Relaxed structures: Pm-3m HoTl(100) on Ia-3d Y3Al5O12(100)

10 cells of HoTl(100) on 1 of Y3Al5O12(100), with [03-1] along [001]; the film is strained by +1.5% and +1.5% in the plane and −2.7% along its normal. The learned potential PET-MAD placed the film on the substrate, for up to three pairs of terminations. DFT then relaxed up to 6 Å on each side of the interface, with the rest of the substrate held and the rest of the film rigid, and the same atoms of each slab alone.

The interface (70 Al, 40 Ho, 168 O, 40 Tl and 42 Y atoms), relaxed in r2SCAN+rVV10:
360
Lattice="11.9803 0 0 0 11.9803 0 0 0 50.4" pbc="T T F"
O 3.439 8.163 7.4
Y 3.051 6.218 7.682
O 6.467 0.231 7.941
O 0.71 5.678 7.988
O 5.258 6.114 8.048
Al 8.244 7.058 8.056
O 7.055 8.278 8.321
O 9.736 7.795 8.496
O 10.672 3.393 8.646
O 8.181 5.45 8.599
O 1.259 9.338 8.582
O 4.756 2.677 8.743
O 2.217 1.452 8.895
Al 3.095 9.035 8.88
Al 6.03 1.472 9.01
O 3.797 10.694 8.994
Al 11.917 4.566 9.122
Y 0.175 7.465 9.143
Y 6.052 10.542 9.078
Al 5.759 7.373 9.157
Y 0.064 1.6 9.332
Y 5.931 4.468 9.261
O 7.38 2.679 9.428
Al 9.175 2.773 9.403
Al 3.051 2.941 9.406
O 3.469 4.728 9.521
O 9.759 1.133 9.569
O 2.385 7.197 9.619
Al 9.351 9.175 9.572
O 8.444 10.629 9.606
O 1.111 3.478 9.89
O 4.723 8.543 9.894
Al 0.687 10.15 9.966
O 11.035 9.409 10.096
O 5.476 0.472 10.423
O 11.26 5.708 10.359
O 0.582 11.776 10.438
Y 3.119 0.079 10.469
O 6.52 6.376 10.464
Al 9.02 11.941 10.618
Al 2.938 5.939 10.698
Y 8.964 5.95 10.715
O 9.313 3.623 11.02
O 8.681 8.306 11.022
O 2.216 9.74 10.982
O 3.353 2.392 11.098
O 11.594 1.82 11.644
O 5.647 4.16 11.595
O 6.375 10.197 11.59
O 0.379 7.727 11.678
O 7.821 0.639 11.799
O 4.16 6.527 11.844
O 1.749 5.366 11.875
O 10.181 11.38 11.869
Y 4.468 9.026 12.106
Al 0 0.039 12.246
Al 5.993 0 12.154
Y 1.491 2.988 12.249
Al 10.475 3.022 12.24
Al 5.955 6.003 12.199
Al 11.968 5.985 12.206
Al 7.481 8.982 12.205
Al 4.508 2.977 12.258
Y 7.472 2.958 12.268
Y 10.499 8.947 12.347
Al 1.443 8.953 12.334
O 4.196 11.361 12.539
O 1.763 0.623 12.618
O 7.78 5.383 12.574
O 10.187 6.591 12.595
O 11.581 4.232 12.839
O 6.319 7.794 12.818
O 5.641 1.784 12.879
O 0.322 10.181 12.897
O 9.354 2.389 13.432
O 3.363 3.601 13.432
O 2.627 8.379 13.432
O 8.617 9.591 13.432
Al 2.995 0 13.717
Y 8.985 0 13.717
Y 2.995 5.99 13.717
Al 8.985 5.99 13.717
O 11.374 0.368 14.002
O 5.384 5.622 14.002
O 0.606 6.359 14.002
O 6.596 11.612 14.002
O 1.213 2.627 14.608
O 7.203 3.363 14.608
O 10.768 8.617 14.608
O 4.777 9.354 14.608
O 3.601 1.213 14.846
O 9.591 4.777 14.846
O 8.379 7.203 14.846
O 2.389 10.768 14.846
Al 0 1.498 15.214
Y 5.99 1.498 15.214
Al 2.995 2.995 15.214
Al 8.985 2.995 15.214
Y 0 4.493 15.214
Al 5.99 4.493 15.214
Al 0 7.488 15.214
Y 5.99 7.488 15.214
Al 2.995 8.985 15.214
Al 8.985 8.985 15.214
Y 0 10.483 15.214
Al 5.99 10.483 15.214
O 8.379 1.213 15.583
O 2.389 4.777 15.583
O 3.601 7.203 15.583
O 9.591 10.768 15.583
O 10.768 2.627 15.82
O 4.777 3.363 15.82
O 1.213 8.617 15.82
O 7.203 9.354 15.82
O 0.606 0.368 16.427
O 6.596 5.622 16.427
O 11.374 6.359 16.427
O 5.384 11.612 16.427
Y 2.995 0 16.712
Al 8.985 0 16.712
Al 2.995 5.99 16.712
Y 8.985 5.99 16.712
O 2.627 2.389 16.997
O 8.617 3.601 16.997
O 9.354 8.379 16.997
O 3.363 9.591 16.997
O 6.359 1.782 17.604
O 0.368 4.208 17.604
O 5.622 7.772 17.604
O 11.612 10.198 17.604
O 10.198 0.606 17.841
O 4.208 5.384 17.841
O 1.782 6.596 17.841
O 7.772 11.374 17.841
Al 0 0 18.209
Al 5.99 0 18.209
Al 1.498 2.995 18.209
Y 4.493 2.995 18.209
Al 7.488 2.995 18.209
Y 10.483 2.995 18.209
Al 0 5.99 18.209
Al 5.99 5.99 18.209
Y 1.498 8.985 18.209
Al 4.493 8.985 18.209
Y 7.488 8.985 18.209
Al 10.483 8.985 18.209
O 4.208 0.606 18.578
O 10.198 5.384 18.578
O 7.772 6.596 18.578
O 1.782 11.374 18.578
O 0.368 1.782 18.815
O 6.359 4.208 18.815
O 11.612 7.772 18.815
O 5.622 10.198 18.815
O 8.617 2.389 19.422
O 2.627 3.601 19.422
O 3.363 8.379 19.422
O 9.354 9.591 19.422
Al 2.995 0 19.707
Y 8.985 0 19.707
Y 2.995 5.99 19.707
Al 8.985 5.99 19.707
O 6.596 0.368 19.992
O 0.606 5.622 19.992
O 5.384 6.359 19.992
O 11.374 11.612 19.992
O 4.777 2.627 20.599
O 10.768 3.363 20.599
O 7.203 8.617 20.599
O 1.213 9.354 20.599
O 2.389 1.213 20.836
O 8.379 4.777 20.836
O 9.591 7.203 20.836
O 3.601 10.768 20.836
Y 0 1.498 21.204
Al 5.99 1.498 21.204
Al 2.995 2.995 21.204
Al 8.985 2.995 21.204
Al 0 4.493 21.204
Y 5.99 4.493 21.204
Y 0 7.488 21.204
Al 5.99 7.488 21.204
Al 2.995 8.985 21.204
Al 8.985 8.985 21.204
Al 0 10.483 21.204
Y 5.99 10.483 21.204
O 9.591 1.213 21.573
O 3.601 4.777 21.573
O 2.389 7.203 21.573
O 8.379 10.768 21.573
O 7.203 2.627 21.81
O 1.213 3.363 21.81
O 4.777 8.617 21.81
O 10.768 9.354 21.81
O 5.384 0.368 22.417
O 11.374 5.622 22.417
O 6.596 6.359 22.417
O 0.606 11.612 22.417
Y 2.995 0 22.702
Al 8.985 0 22.702
Al 2.995 5.99 22.702
Y 8.985 5.99 22.702
O 3.363 2.389 22.987
O 9.354 3.601 22.987
O 8.617 8.379 22.987
O 2.627 9.591 22.987
O 11.634 1.79 23.561
O 5.635 4.23 23.576
O 0.37 7.767 23.583
O 6.343 10.202 23.596
O 7.773 0.593 23.848
O 10.203 11.373 23.836
O 1.798 5.397 23.867
O 4.189 6.6 23.873
Y 1.494 3.021 24.146
Al 4.507 3.025 24.147
Al 5.982 0.015 24.207
Al 11.968 0.01 24.204
Y 7.49 2.953 24.182
Al 10.497 2.986 24.163
Al 0.019 5.993 24.194
Al 5.986 6.008 24.196
Al 1.493 8.974 24.181
Y 4.501 8.98 24.19
Al 7.497 9.006 24.195
Y 10.483 8.987 24.187
O 7.765 5.374 24.546
O 1.779 0.592 24.582
O 10.212 6.575 24.558
O 4.178 11.397 24.598
O 5.583 1.801 24.781
O 11.598 4.22 24.783
O 6.372 7.785 24.782
O 0.386 10.186 24.817
O 9.376 2.374 25.348
O 3.405 3.682 25.349
O 2.579 8.351 25.436
O 8.665 9.592 25.381
Al 8.989 5.949 25.653
Al 2.973 0.018 25.757
Y 8.969 11.906 25.832
Y 3.01 6.025 25.869
O 11.37 0.363 25.985
O 5.389 5.702 26.034
O 0.64 6.342 26.011
O 6.532 11.672 25.973
O 1.202 2.651 26.426
O 7.166 3.386 26.501
O 4.733 9.371 26.505
O 10.783 8.526 26.591
O 9.583 4.721 26.805
O 8.394 7.162 26.76
O 3.511 1.294 26.893
O 2.423 10.785 26.949
Al 8.996 2.926 27.048
Al 2.962 3.034 26.971
Y 11.976 4.428 27.107
Al 2.978 9.011 27.103
Al 5.906 10.523 27.137
Y 11.952 10.491 27.122
Y 5.871 1.53 27.182
Al 6.035 4.536 27.175
Al 0.031 7.46 27.227
Y 6.094 7.558 27.182
Al 8.945 8.935 27.179
Al 0.16 1.417 27.251
O 8.276 1.275 27.389
O 7.187 9.435 27.532
O 2.318 4.652 27.618
O 10.793 2.563 27.746
O 9.726 10.589 27.661
O 3.745 7.468 27.836
O 4.71 3.548 27.855
O 1.207 8.621 27.899
O 5.107 11.586 28.316
O 11.427 6.301 28.437
O 6.885 5.419 28.469
Y 9.125 5.99 28.595
Ho 2.741 0.138 28.863
O 8.952 8.273 29.045
Al 8.09 1.31 29.214
Ho 3.248 4.429 29.586
Ho 9.443 10.403 29.804
Ho 4.11 7.982 29.934
Ho 10.719 2.367 29.974
Ho 1.073 9.065 30.118
Ho 6.769 3.816 30.164
Ho 5.89 11.742 30.329
Ho 11.89 5.804 30.508
Ho 7.473 7.62 30.578
Tl 4.269 2.151 31.548
Tl 11.937 11.738 31.524
Tl 1.212 3.146 31.561
Tl 9.267 4.861 31.77
Tl 3.3 10.688 31.79
Tl 5.312 5.852 31.943
Tl 8.239 1.337 32.113
Tl 2.24 6.837 32.106
Tl 10.545 8.278 32.092
Tl 6.911 9.793 32.373
Ho 2.061 1.036 33.699
Ho 10.681 2.487 33.668
Ho 9.499 10.876 33.719
Ho 6.906 3.65 33.779
Ho 3.26 4.46 33.781
Ho 8.14 7.127 33.84
Ho 4.544 8.338 33.763
Ho 1.032 9.504 33.788
Ho 5.626 0.177 33.856
Ho 11.758 5.877 33.918
Tl 8.147 1.172 35.638
Tl 4.553 2.37 35.638
Tl 0.959 3.568 35.638
Tl 9.345 4.766 35.638
Tl 5.751 5.964 35.638
Tl 2.157 7.162 35.638
Tl 10.543 8.36 35.638
Tl 6.949 9.558 35.638
Tl 3.355 10.756 35.638
Tl 11.741 11.954 35.638
Ho 2.157 1.172 37.453
Ho 10.543 2.37 37.453
Ho 6.949 3.568 37.453
Ho 3.355 4.766 37.453
Ho 11.741 5.964 37.453
Ho 8.147 7.162 37.453
Ho 4.553 8.36 37.453
Ho 0.959 9.558 37.453
Ho 9.345 10.756 37.453
Ho 5.751 11.954 37.453
Tl 8.152 1.168 39.35
Tl 4.558 2.366 39.35
Tl 0.964 3.564 39.35
Tl 9.35 4.762 39.35
Tl 5.756 5.96 39.35
Tl 2.162 7.158 39.35
Tl 10.548 8.356 39.35
Tl 6.954 9.554 39.35
Tl 3.36 10.752 39.35
Tl 11.746 11.95 39.35
Ho 2.157 1.174 41.173
Ho 10.543 2.372 41.173
Ho 6.949 3.57 41.173
Ho 3.355 4.768 41.173
Ho 11.741 5.966 41.173
Ho 8.147 7.164 41.173
Ho 4.553 8.362 41.173
Ho 0.959 9.56 41.173
Ho 9.345 10.758 41.173
Ho 5.751 11.957 41.173
Tl 8.148 1.178 42.862
Tl 4.554 2.376 42.862
Tl 0.96 3.574 42.862
Tl 9.346 4.772 42.862
Tl 5.752 5.97 42.862
Tl 2.158 7.168 42.862
Tl 10.544 8.367 42.862
Tl 6.95 9.565 42.862
Tl 3.356 10.762 42.862
Tl 11.742 11.96 42.862

The strained slab of Pm-3m HoTl(100) alone (40 Ho and 40 Tl atoms), relaxed in r2SCAN+rVV10:
80
Lattice="11.9803 0 0 0 11.9803 0 0 0 25.92" pbc="T T F"
Ho 2.144 1.184 6.721
Ho 10.53 2.382 6.721
Ho 6.936 3.58 6.721
Ho 3.342 4.778 6.721
Ho 11.728 5.976 6.721
Ho 8.134 7.174 6.721
Ho 4.54 8.372 6.721
Ho 0.946 9.57 6.721
Ho 9.332 10.768 6.721
Ho 5.738 11.966 6.721
Tl 8.134 1.184 8.346
Tl 4.54 2.382 8.346
Tl 0.946 3.58 8.346
Tl 9.332 4.778 8.346
Tl 5.738 5.976 8.346
Tl 2.144 7.174 8.346
Tl 10.53 8.372 8.346
Tl 6.936 9.57 8.346
Tl 3.342 10.768 8.346
Tl 11.728 11.966 8.346
Ho 2.144 1.184 10.273
Ho 10.53 2.382 10.273
Ho 6.936 3.58 10.273
Ho 3.342 4.778 10.273
Ho 11.728 5.976 10.273
Ho 8.134 7.174 10.273
Ho 4.54 8.372 10.273
Ho 0.946 9.57 10.273
Ho 9.332 10.768 10.273
Ho 5.738 11.966 10.273
Tl 8.134 1.185 12.095
Tl 4.54 2.383 12.095
Tl 0.946 3.581 12.095
Tl 9.332 4.779 12.095
Tl 5.738 5.977 12.095
Tl 2.144 7.175 12.095
Tl 10.531 8.373 12.095
Tl 6.936 9.571 12.095
Tl 3.342 10.769 12.095
Tl 11.729 11.967 12.095
Ho 2.144 1.185 13.91
Ho 10.531 2.383 13.91
Ho 6.936 3.581 13.91
Ho 3.342 4.779 13.91
Ho 11.729 5.977 13.91
Ho 8.134 7.175 13.91
Ho 4.54 8.373 13.91
Ho 0.946 9.571 13.91
Ho 9.332 10.769 13.91
Ho 5.738 11.967 13.91
Tl 8.14 1.181 15.807
Tl 4.546 2.379 15.807
Tl 0.952 3.577 15.807
Tl 9.338 4.775 15.807
Tl 5.744 5.973 15.807
Tl 2.15 7.171 15.807
Tl 10.536 8.369 15.807
Tl 6.942 9.567 15.807
Tl 3.348 10.765 15.807
Tl 11.734 11.963 15.807
Ho 2.145 1.187 17.63
Ho 10.531 2.385 17.63
Ho 6.937 3.583 17.63
Ho 3.343 4.781 17.63
Ho 11.729 5.979 17.63
Ho 8.135 7.177 17.63
Ho 4.541 8.375 17.63
Ho 0.947 9.573 17.63
Ho 9.333 10.771 17.63
Ho 5.739 11.969 17.63
Tl 8.136 1.191 19.319
Tl 4.542 2.389 19.319
Tl 0.948 3.587 19.319
Tl 9.334 4.785 19.319
Tl 5.74 5.983 19.319
Tl 2.146 7.181 19.319
Tl 10.532 8.379 19.319
Tl 6.938 9.577 19.319
Tl 3.344 10.775 19.319
Tl 11.73 11.973 19.319

The interface (70 Al, 40 Ho, 168 O, 40 Tl and 42 Y atoms), relaxed in r2SCAN+rVV10:
360
Lattice="11.9803 0 0 0 11.9803 0 0 0 50.4" pbc="T T F"
O 3.439 8.163 7.276
Y 3.051 6.218 7.557
O 6.467 0.231 7.816
O 0.71 5.678 7.863
O 5.258 6.114 7.923
Al 8.244 7.058 7.932
O 7.055 8.278 8.196
O 9.736 7.795 8.372
O 10.672 3.393 8.521
O 8.181 5.45 8.475
O 1.259 9.338 8.458
O 4.756 2.677 8.618
O 2.217 1.452 8.77
Al 3.095 9.035 8.755
Al 6.03 1.472 8.886
O 3.797 10.694 8.869
Al 11.917 4.566 8.997
Al 5.759 7.373 9.032
Y 0.175 7.465 9.018
Y 6.052 10.542 8.953
Y 5.931 4.468 9.136
Y 0.064 1.6 9.208
O 7.38 2.679 9.303
Al 9.175 2.773 9.279
Al 3.051 2.941 9.281
O 9.759 1.133 9.444
O 3.469 4.728 9.397
Al 9.351 9.175 9.447
O 2.385 7.197 9.494
O 8.444 10.629 9.481
O 1.111 3.478 9.765
O 4.723 8.543 9.77
Al 0.687 10.15 9.841
O 11.035 9.409 9.971
O 11.26 5.708 10.235
Y 3.119 0.079 10.344
O 5.476 0.472 10.299
O 6.52 6.376 10.339
O 0.582 11.776 10.314
Al 9.02 11.941 10.494
Al 2.938 5.939 10.573
Y 8.964 5.95 10.591
O 9.313 3.623 10.896
O 8.681 8.306 10.897
O 2.216 9.74 10.857
O 3.353 2.392 10.974
O 11.594 1.82 11.519
O 5.647 4.16 11.471
O 6.375 10.197 11.465
O 0.379 7.727 11.554
O 7.821 0.639 11.674
O 4.16 6.527 11.719
O 10.181 11.38 11.745
O 1.749 5.366 11.75
Al 5.993 0 12.029
Y 4.468 9.026 11.981
Al 0 0.039 12.122
Y 1.491 2.988 12.124
Al 4.508 2.977 12.133
Y 7.472 2.958 12.143
Al 10.475 3.022 12.116
Al 5.955 6.003 12.074
Al 11.968 5.985 12.081
Al 7.481 8.982 12.08
Y 10.499 8.947 12.223
Al 1.443 8.953 12.21
O 7.78 5.383 12.449
O 4.196 11.361 12.415
O 1.763 0.623 12.493
O 10.187 6.591 12.47
O 11.581 4.232 12.714
O 6.319 7.794 12.694
O 5.641 1.784 12.754
O 0.322 10.181 12.773
O 9.354 2.389 13.307
O 3.363 3.601 13.307
O 2.627 8.379 13.307
O 8.617 9.591 13.307
Al 2.995 0 13.592
Y 8.985 0 13.592
Y 2.995 5.99 13.592
Al 8.985 5.99 13.592
O 11.374 0.368 13.877
O 5.384 5.622 13.877
O 0.606 6.359 13.877
O 6.596 11.612 13.877
O 1.213 2.627 14.484
O 7.203 3.363 14.484
O 10.768 8.617 14.484
O 4.777 9.354 14.484
O 3.601 1.213 14.721
O 9.591 4.777 14.721
O 8.379 7.203 14.721
O 2.389 10.768 14.721
Al 0 1.498 15.09
Y 5.99 1.498 15.09
Al 2.995 2.995 15.09
Al 8.985 2.995 15.09
Y 0 4.493 15.09
Al 5.99 4.493 15.09
Al 0 7.488 15.09
Y 5.99 7.488 15.09
Al 2.995 8.985 15.09
Al 8.985 8.985 15.09
Y 0 10.483 15.09
Al 5.99 10.483 15.09
O 8.379 1.213 15.458
O 2.389 4.777 15.458
O 3.601 7.203 15.458
O 9.591 10.768 15.458
O 10.768 2.627 15.696
O 4.777 3.363 15.696
O 1.213 8.617 15.696
O 7.203 9.354 15.696
O 0.606 0.368 16.302
O 6.596 5.622 16.302
O 11.374 6.359 16.302
O 5.384 11.612 16.302
Y 2.995 0 16.587
Al 8.985 0 16.587
Al 2.995 5.99 16.587
Y 8.985 5.99 16.587
O 2.627 2.389 16.872
O 8.617 3.601 16.872
O 9.354 8.379 16.872
O 3.363 9.591 16.872
O 6.359 1.782 17.479
O 0.368 4.208 17.479
O 5.622 7.772 17.479
O 11.612 10.198 17.479
O 10.198 0.606 17.716
O 4.208 5.384 17.716
O 1.782 6.596 17.716
O 7.772 11.374 17.716
Al 0 0 18.085
Al 5.99 0 18.085
Al 1.498 2.995 18.085
Y 4.493 2.995 18.085
Al 7.488 2.995 18.085
Y 10.483 2.995 18.085
Al 0 5.99 18.085
Al 5.99 5.99 18.085
Y 1.498 8.985 18.085
Al 4.493 8.985 18.085
Y 7.488 8.985 18.085
Al 10.483 8.985 18.085
O 4.208 0.606 18.453
O 10.198 5.384 18.453
O 7.772 6.596 18.453
O 1.782 11.374 18.453
O 0.368 1.782 18.691
O 6.359 4.208 18.691
O 11.612 7.772 18.691
O 5.622 10.198 18.691
O 8.617 2.389 19.298
O 2.627 3.601 19.298
O 3.363 8.379 19.298
O 9.354 9.591 19.298
Al 2.995 0 19.582
Y 8.985 0 19.582
Y 2.995 5.99 19.582
Al 8.985 5.99 19.582
O 6.596 0.368 19.867
O 0.606 5.622 19.867
O 5.384 6.359 19.867
O 11.374 11.612 19.867
O 4.777 2.627 20.474
O 10.768 3.363 20.474
O 7.203 8.617 20.474
O 1.213 9.354 20.474
O 2.389 1.213 20.712
O 8.379 4.777 20.712
O 9.591 7.203 20.712
O 3.601 10.768 20.712
Y 0 1.498 21.08
Al 5.99 1.498 21.08
Al 2.995 2.995 21.08
Al 8.985 2.995 21.08
Al 0 4.493 21.08
Y 5.99 4.493 21.08
Y 0 7.488 21.08
Al 5.99 7.488 21.08
Al 2.995 8.985 21.08
Al 8.985 8.985 21.08
Al 0 10.483 21.08
Y 5.99 10.483 21.08
O 9.591 1.213 21.448
O 3.601 4.777 21.448
O 2.389 7.203 21.448
O 8.379 10.768 21.448
O 7.203 2.627 21.686
O 1.213 3.363 21.686
O 4.777 8.617 21.686
O 10.768 9.354 21.686
O 5.384 0.368 22.293
O 11.374 5.622 22.293
O 6.596 6.359 22.293
O 0.606 11.612 22.293
Y 2.995 0 22.577
Al 8.985 0 22.577
Al 2.995 5.99 22.577
Y 8.985 5.99 22.577
O 3.363 2.389 22.862
O 9.354 3.601 22.862
O 8.617 8.379 22.862
O 2.627 9.591 22.862
O 5.632 4.205 23.431
O 0.359 7.775 23.446
O 11.637 1.774 23.464
O 6.354 10.196 23.46
O 7.766 0.59 23.706
O 1.786 5.372 23.714
O 4.207 6.601 23.711
O 10.214 11.391 23.71
Al 4.504 3.004 24.036
Y 7.48 2.985 24.025
Al 10.508 2.99 24.032
Al 1.497 8.97 24.048
Y 4.489 8.989 24.032
Y 1.51 2.997 24.073
Al 0.03 5.985 24.073
Al 5.957 5.99 24.069
Al 7.493 8.999 24.082
Y 10.482 8.982 24.078
Al 0.034 11.977 24.085
Al 5.97 11.973 24.082
O 7.758 5.371 24.422
O 10.207 6.565 24.443
O 1.8 0.584 24.477
O 4.194 11.39 24.471
O 5.633 1.802 24.664
O 11.61 4.186 24.71
O 6.34 7.804 24.702
O 0.376 10.183 24.672
O 9.353 2.338 25.181
O 3.377 3.628 25.214
O 2.657 8.363 25.223
O 8.636 9.637 25.266
Al 8.972 5.96 25.552
Y 9.004 11.958 25.576
Al 3.005 0.012 25.704
O 5.388 5.628 25.846
Y 2.98 5.981 25.789
O 0.613 6.371 25.825
O 11.38 0.311 25.921
O 6.572 11.646 25.858
O 1.241 2.465 26.52
O 7.208 3.36 26.485
O 10.794 8.696 26.484
O 8.444 7.244 26.601
O 4.739 9.554 26.626
O 3.681 1.279 26.724
O 2.331 10.721 26.718
O 9.447 4.741 26.75
Al 9.042 2.936 26.854
Al 3.041 3.026 26.902
Al 2.952 8.982 26.917
Y 5.91 1.57 27
Y 5.949 7.519 27.006
Y 0.151 10.431 27.016
Al 11.906 1.488 27.136
Y 0.025 4.492 27.06
Al 6.02 4.541 27.085
Al 11.976 7.471 27.054
Al 8.983 9 27.085
Al 6.108 10.522 27.125
O 8.366 1.304 27.402
O 2.234 4.604 27.374
O 3.712 7.383 27.472
O 9.394 10.799 27.532
O 10.711 2.682 27.552
O 4.756 3.437 27.605
O 1.256 8.568 27.592
O 7.199 9.259 27.571
O 6.755 5.712 28.182
O 11.272 6.317 28.157
Y 9.048 6.193 28.486
O 6.492 11.731 28.477
Al 8.426 11.897 28.519
O 9.322 8.309 28.842
Tl 0.281 0.363 29.777
Tl 2.878 7.103 29.878
Tl 4.848 2.744 30.227
Tl 11.211 8.531 30.155
Tl 7.532 9.167 30.208
Tl 3.613 10.477 30.242
Tl 1.643 3.58 30.367
Tl 6.116 5.881 30.493
Tl 9.034 1.572 30.573
Ho 6.245 11.977 30.637
Tl 9.955 4.5 30.866
Ho 2.751 1.035 31.917
Ho 9.824 10.926 31.907
Ho 0.378 6.033 31.959
Ho 1.292 9.568 31.961
Ho 5.131 8.402 32.063
Ho 7.284 3.473 32.188
Ho 3.797 4.935 32.184
Ho 11.421 2.231 32.291
Ho 8.659 6.987 32.285
Tl 5.01 2.196 33.805
Tl 7.504 9.665 33.806
Tl 3.962 10.751 33.768
Tl 8.613 1.104 33.885
Tl 2.667 7.296 33.86
Tl 11.024 8.383 33.864
Tl 1.62 3.563 33.957
Tl 9.94 4.637 33.974
Tl 6.236 5.954 34.047
Tl 0.366 11.825 34.006
Ho 2.701 1.138 35.755
Ho 11.088 2.336 35.755
Ho 7.494 3.534 35.755
Ho 3.899 4.732 35.755
Ho 0.305 5.93 35.755
Ho 8.691 7.128 35.755
Ho 5.097 8.326 35.755
Ho 1.503 9.524 35.755
Ho 9.889 10.722 35.755
Ho 6.295 11.92 35.755
Tl 8.691 1.138 37.57
Tl 5.097 2.336 37.57
Tl 1.503 3.534 37.57
Tl 9.889 4.732 37.57
Tl 6.295 5.93 37.57
Tl 2.701 7.128 37.57
Tl 11.088 8.326 37.57
Tl 7.494 9.524 37.57
Tl 3.899 10.722 37.57
Tl 0.305 11.92 37.57
Ho 2.7 1.142 39.415
Ho 11.087 2.34 39.415
Ho 7.493 3.538 39.415
Ho 3.899 4.736 39.415
Ho 0.304 5.934 39.415
Ho 8.691 7.132 39.415
Ho 5.097 8.33 39.415
Ho 1.502 9.528 39.415
Ho 9.889 10.726 39.415
Ho 6.295 11.924 39.415
Tl 8.69 1.142 41.384
Tl 5.096 2.34 41.384
Tl 1.502 3.538 41.384
Tl 9.888 4.736 41.384
Tl 6.294 5.934 41.384
Tl 2.7 7.132 41.384
Tl 11.086 8.33 41.384
Tl 7.492 9.528 41.384
Tl 3.898 10.726 41.384
Tl 0.304 11.924 41.384
Ho 2.696 1.149 43.06
Ho 11.082 2.347 43.06
Ho 7.488 3.545 43.06
Ho 3.894 4.743 43.06
Ho 0.3 5.941 43.06
Ho 8.686 7.139 43.06
Ho 5.092 8.337 43.06
Ho 1.498 9.535 43.06
Ho 9.884 10.733 43.06
Ho 6.29 11.931 43.06

The strained slab of Pm-3m HoTl(100) alone (40 Ho and 40 Tl atoms), relaxed in r2SCAN+rVV10:
80
Lattice="11.9803 0 0 0 11.9803 0 0 0 25.92" pbc="T T F"
Tl 8.741 1.151 6.599
Tl 5.146 2.349 6.599
Tl 1.552 3.547 6.599
Tl 9.938 4.745 6.599
Tl 6.344 5.943 6.599
Tl 2.75 7.141 6.599
Tl 11.137 8.339 6.599
Tl 7.543 9.537 6.599
Tl 3.948 10.735 6.599
Tl 0.354 11.933 6.599
Ho 2.75 1.151 8.313
Ho 11.136 2.349 8.313
Ho 7.542 3.548 8.313
Ho 3.948 4.746 8.313
Ho 0.354 5.944 8.313
Ho 8.74 7.142 8.313
Ho 5.146 8.34 8.313
Ho 1.552 9.538 8.313
Ho 9.938 10.736 8.313
Ho 6.344 11.934 8.313
Tl 8.742 1.152 10.153
Tl 5.148 2.35 10.153
Tl 1.554 3.548 10.153
Tl 9.94 4.746 10.153
Tl 6.346 5.944 10.153
Tl 2.752 7.142 10.153
Tl 11.138 8.341 10.153
Tl 7.544 9.539 10.153
Tl 3.95 10.736 10.153
Tl 0.355 11.934 10.153
Ho 2.751 1.152 12.014
Ho 11.137 2.35 12.014
Ho 7.543 3.548 12.014
Ho 3.949 4.746 12.014
Ho 0.354 5.944 12.014
Ho 8.741 7.142 12.014
Ho 5.146 8.34 12.014
Ho 1.552 9.538 12.014
Ho 9.939 10.736 12.014
Ho 6.345 11.934 12.014
Tl 8.741 1.152 13.829
Tl 5.146 2.35 13.829
Tl 1.552 3.548 13.829
Tl 9.939 4.746 13.829
Tl 6.345 5.944 13.829
Tl 2.751 7.142 13.829
Tl 11.137 8.34 13.829
Tl 7.543 9.538 13.829
Tl 3.949 10.736 13.829
Tl 0.354 11.934 13.829
Ho 2.75 1.156 15.674
Ho 11.136 2.354 15.674
Ho 7.542 3.552 15.674
Ho 3.948 4.75 15.674
Ho 0.354 5.948 15.674
Ho 8.74 7.146 15.674
Ho 5.146 8.344 15.674
Ho 1.552 9.542 15.674
Ho 9.938 10.74 15.674
Ho 6.344 11.938 15.674
Tl 8.739 1.156 17.643
Tl 5.145 2.354 17.643
Tl 1.551 3.552 17.643
Tl 9.938 4.75 17.643
Tl 6.343 5.948 17.643
Tl 2.749 7.146 17.643
Tl 11.136 8.344 17.643
Tl 7.541 9.542 17.643
Tl 3.947 10.74 17.643
Tl 0.353 11.938 17.643
Ho 2.745 1.163 19.319
Ho 11.131 2.361 19.319
Ho 7.537 3.559 19.319
Ho 3.943 4.757 19.319
Ho 0.349 5.955 19.319
Ho 8.735 7.153 19.319
Ho 5.141 8.351 19.319
Ho 1.547 9.549 19.319
Ho 9.933 10.747 19.319
Ho 6.339 11.945 19.319
